Relaxed structures from a DFT study of an adlayer of CH on Mo/Si-terminated tetragonal MoSi2(110)

They can include metastable forms and reference structures, such as a clean host or a free molecule. Learned potentials proposed many of the starting structures, and made any amorphous part.

A slab (C11H11Mo28Si56), relaxed in rev-vdW-DF2 with the first 42 atoms held:
106
Lattice="12.0174 0 0 -6.0044 10.4182 0 0 0 22.5" pbc="T T F"
Si 10.746 0.245 6
Mo 8.155 0.744 6
Si 5.564 1.243 6
Si 3.021 1.733 6
Mo 0.43 2.232 6
Si 9.857 2.732 6
Si 7.314 3.222 6
Mo 4.723 3.721 6
Si 2.132 4.22 6
Si -0.411 4.71 6
Mo -3.002 5.209 6
Si 6.424 5.708 6
Si 3.881 6.198 6
Mo 1.29 6.697 6
Si -1.301 7.197 6
Si -3.844 7.686 6
Mo 5.583 8.186 6
Si 2.992 8.685 6
Si 0.449 9.175 6
Mo -2.142 9.674 6
Si -4.733 10.173 6
Mo 0 0 8.274
Si 9.426 0.499 8.274
Si 6.884 0.989 8.274
Mo 4.293 1.488 8.274
Si 1.702 1.988 8.274
Si -0.841 2.477 8.274
Mo 8.585 2.977 8.274
Si 5.994 3.476 8.274
Si 3.451 3.966 8.274
Mo 0.86 4.465 8.274
Si -1.731 4.964 8.274
Si 7.744 5.454 8.274
Mo 5.153 5.953 8.274
Si 2.562 6.452 8.274
Si 0.019 6.942 8.274
Mo -2.572 7.441 8.274
Si 6.854 7.941 8.274
Si 4.312 8.431 8.274
Mo 1.721 8.93 8.274
Si -0.871 9.429 8.274
Si -3.413 9.919 8.274
Mo 8.19 0.78 10.54
Si 5.584 1.194 10.516
Mo 0.403 2.243 10.499
Si 9.901 2.764 10.459
Si 7.307 3.232 10.461
Si 6.431 5.697 10.461
Si 3.837 6.165 10.459
Mo 1.317 6.687 10.499
Si -3.864 7.735 10.516
Mo 5.548 8.149 10.54
Si 10.769 0.238 10.553
Mo 4.745 3.742 10.555
Si 2.099 4.184 10.574
Si -0.379 4.745 10.575
Mo 8.993 5.187 10.555
Si 2.968 8.691 10.553
Si 0.431 9.134 10.637
Mo -2.142 9.674 10.627
Si -4.715 10.213 10.637
Si 3.013 1.734 10.662
Si -1.293 7.195 10.662
Mo -0.003 0.108 12.741
Si 9.539 0.675 12.714
Si 6.929 1.191 12.661
Mo 4.475 1.602 12.716
Si -0.826 2.556 12.735
Si 2.546 6.373 12.736
Mo -2.755 7.327 12.716
Si 6.809 7.737 12.662
Si 4.198 8.254 12.714
Mo 1.723 8.821 12.741
Mo 8.618 2.994 12.834
Si 6.068 3.51 12.79
Si 3.325 3.864 12.827
Mo 0.86 4.464 12.77
Si -1.604 5.065 12.827
Si 7.67 5.418 12.789
Mo 5.12 5.935 12.835
Si -0.837 9.267 12.963
Si -3.447 10.08 12.963
Si 1.815 1.949 13.466
Si -0.094 6.98 13.467
C 3.869 9.674 13.821
C 6.222 0.058 13.856
C -4.503 8.871 13.856
C 4.726 3.804 14.03
C 9.011 5.124 14.03
C 3.104 0.915 14.237
C 0.191 2.242 14.219
C 1.53 6.688 14.22
C -1.385 8.014 14.237
C 8.484 1.974 14.376
C 5.255 6.953 14.378
H 6.22 0.109 14.948
H -4.501 8.819 14.948
H 3.869 9.674 14.912
H 4.744 3.845 15.122
H 8.992 5.084 15.122
H 3.406 0.678 15.262
H 8.378 1.371 15.286
H -0.069 2.277 15.28
H 1.791 6.654 15.281
H 5.36 7.554 15.289
H -1.687 8.252 15.262

A slab (C12H12Mo28Si56), relaxed in rev-vdW-DF2 with the first 42 atoms held:
108
Lattice="12.0174 0 0 -6.0044 10.4182 0 0 0 22.5" pbc="T T F"
Si 10.746 0.245 6
Mo 8.155 0.744 6
Si 5.564 1.243 6
Si 3.021 1.733 6
Mo 0.43 2.232 6
Si 9.857 2.732 6
Si 7.314 3.222 6
Mo 4.723 3.721 6
Si 2.132 4.22 6
Si -0.411 4.71 6
Mo -3.002 5.209 6
Si 6.424 5.708 6
Si 3.881 6.198 6
Mo 1.29 6.697 6
Si -1.301 7.197 6
Si -3.844 7.686 6
Mo 5.583 8.186 6
Si 2.992 8.685 6
Si 0.449 9.175 6
Mo -2.142 9.674 6
Si -4.733 10.173 6
Mo 0 0 8.274
Si 9.426 0.499 8.274
Si 6.884 0.989 8.274
Mo 4.293 1.488 8.274
Si 1.702 1.988 8.274
Si -0.841 2.477 8.274
Mo 8.585 2.977 8.274
Si 5.994 3.476 8.274
Si 3.451 3.966 8.274
Mo 0.86 4.465 8.274
Si -1.731 4.964 8.274
Si 7.744 5.454 8.274
Mo 5.153 5.953 8.274
Si 2.562 6.452 8.274
Si 0.019 6.942 8.274
Mo -2.572 7.441 8.274
Si 6.854 7.941 8.274
Si 4.312 8.431 8.274
Mo 1.721 8.93 8.274
Si -0.871 9.429 8.274
Si -3.413 9.919 8.274
Si -3.825 7.662 10.426
Si 10.727 0.194 10.546
Mo 8.174 0.751 10.504
Si 2.96 1.746 10.504
Si -0.414 4.69 10.536
Si 6.414 5.69 10.546
Mo 1.269 6.703 10.495
Si -1.219 7.212 10.519
Mo 5.614 8.156 10.497
Mo -2.141 9.68 10.509
Si -4.717 10.161 10.504
Si 5.575 1.262 10.598
Mo 0.402 2.204 10.552
Si 9.855 2.71 10.609
Si 7.313 3.202 10.589
Mo 4.714 3.701 10.578
Si 2.121 4.242 10.56
Mo -2.99 5.222 10.562
Si 0.484 9.194 10.562
Si 3.853 6.267 10.66
Si 2.99 8.677 10.658
Si 6.992 7.878 12.635
Si -0.777 9.667 12.648
Si 1.694 2.005 12.718
Mo 8.528 2.895 12.746
Mo 0.847 4.416 12.729
Si 3.373 4.511 12.68
Si -1.524 5.203 12.712
Si -3.4 9.666 12.704
Mo 6.075 10.15 12.684
Mo 4.112 1.493 12.756
Si 5.952 3.384 12.812
Si 7.836 5.564 12.761
Mo 5.204 6.078 12.819
Mo -2.508 7.42 12.768
Mo 1.737 9.165 12.831
Si 9.564 0.552 12.909
Si -0.863 2.425 12.943
Si 0.625 6.869 13.065
Si 4.209 8.388 13.113
Si 6.726 1.13 13.269
C 2.789 3.145 13.714
C 1.976 0.535 13.784
C -0.409 8.238 13.751
C -1.548 3.837 13.883
C 6.884 4.535 13.902
C 11.098 0.94 14.045
C 5.818 8.146 14.023
C 8.252 0.744 14.18
C 5.404 2.021 14.241
C -2.795 6.409 14.313
Si 3.058 6.483 14.302
C 1.378 5.733 14.378
C 2.92 8.299 14.515
H 2.729 3.14 14.807
H -0.496 8.354 14.836
H 2.046 0.613 14.871
H -1.522 3.865 14.976
H 6.919 4.484 14.991
H 11.06 0.985 15.14
H 5.944 8.158 15.11
H 5.369 2.563 15.195
H -2.907 5.801 15.217
H 8.387 0.717 15.266
H 0.83 5.733 15.335
H 2.999 8.878 15.442

A slab (C12H12Mo28Si56), relaxed in rev-vdW-DF2 with the first 42 atoms held:
108
Lattice="12.0174 0 0 -6.0044 10.4182 0 0 0 22.5" pbc="T T F"
Si 10.746 0.245 6
Mo 8.155 0.744 6
Si 5.564 1.243 6
Si 3.021 1.733 6
Mo 0.43 2.232 6
Si 9.857 2.732 6
Si 7.314 3.222 6
Mo 4.723 3.721 6
Si 2.132 4.22 6
Si -0.411 4.71 6
Mo -3.002 5.209 6
Si 6.424 5.708 6
Si 3.881 6.198 6
Mo 1.29 6.697 6
Si -1.301 7.197 6
Si -3.844 7.686 6
Mo 5.583 8.186 6
Si 2.992 8.685 6
Si 0.449 9.175 6
Mo -2.142 9.674 6
Si -4.733 10.173 6
Mo 0 0 8.274
Si 9.426 0.499 8.274
Si 6.884 0.989 8.274
Mo 4.293 1.488 8.274
Si 1.702 1.988 8.274
Si -0.841 2.477 8.274
Mo 8.585 2.977 8.274
Si 5.994 3.476 8.274
Si 3.451 3.966 8.274
Mo 0.86 4.465 8.274
Si -1.731 4.964 8.274
Si 7.744 5.454 8.274
Mo 5.153 5.953 8.274
Si 2.562 6.452 8.274
Si 0.019 6.942 8.274
Mo -2.572 7.441 8.274
Si 6.854 7.941 8.274
Si 4.312 8.431 8.274
Mo 1.721 8.93 8.274
Si -0.871 9.429 8.274
Si -3.413 9.919 8.274
Si -3.824 7.677 10.431
Si 10.723 0.207 10.533
Mo 8.192 0.722 10.509
Si 2.965 1.771 10.528
Si -0.42 4.683 10.514
Si 6.422 5.657 10.511
Mo 1.248 6.686 10.492
Si -1.236 7.218 10.483
Mo 5.608 8.157 10.523
Mo -2.137 9.688 10.527
Si -4.715 10.183 10.512
Si 5.574 1.277 10.593
Mo 0.39 2.223 10.561
Si 9.841 2.698 10.616
Si 7.299 3.176 10.601
Mo 4.705 3.71 10.59
Si 2.13 4.257 10.621
Mo -2.987 5.223 10.555
Si 2.975 8.638 10.552
Si 0.488 9.2 10.576
Si 3.861 6.223 10.68
Si -0.721 9.811 12.635
Si 1.669 2.025 12.709
Si -1.625 5.181 12.666
Si 7.802 5.629 12.704
Si 6.988 7.928 12.685
Si -3.42 9.704 12.716
Mo 6.049 10.156 12.663
Mo 4.12 1.562 12.8
Mo 8.51 2.954 12.764
Mo 0.783 4.46 12.768
Mo 5.343 6.113 12.773
Mo -2.484 7.448 12.787
Si 4.174 8.306 12.769
Mo 1.763 8.922 12.801
Si -0.927 2.389 12.869
Si 5.951 3.465 12.856
Si 3.261 4.724 12.93
Si 0.26 6.878 12.883
Si 9.27 0.488 12.991
Si 6.654 1.275 13.6
C 2.731 3.179 13.715
C -0.491 8.366 13.714
C 1.958 0.572 13.804
C -1.518 3.833 13.836
C 10.885 0.904 13.937
C 7.013 4.549 13.915
C 5.647 8.243 13.943
C 7.933 0.221 14.322
C -2.793 6.48 14.342
Si 2.386 6.931 14.313
C 5.295 2.253 14.351
C 3.872 5.841 14.351
C 0.882 5.856 14.436
H 2.61 3.097 14.801
H -0.508 8.419 14.803
H 2.03 0.649 14.892
H -1.508 3.87 14.928
H 10.778 0.989 15.027
H 7.028 4.554 15.007
H 5.637 8.217 15.037
H 0.118 5.838 15.23
H -2.95 5.859 15.23
H 5.101 2.823 15.267
H 4.057 5.241 15.255
H 8.191 0.155 15.384
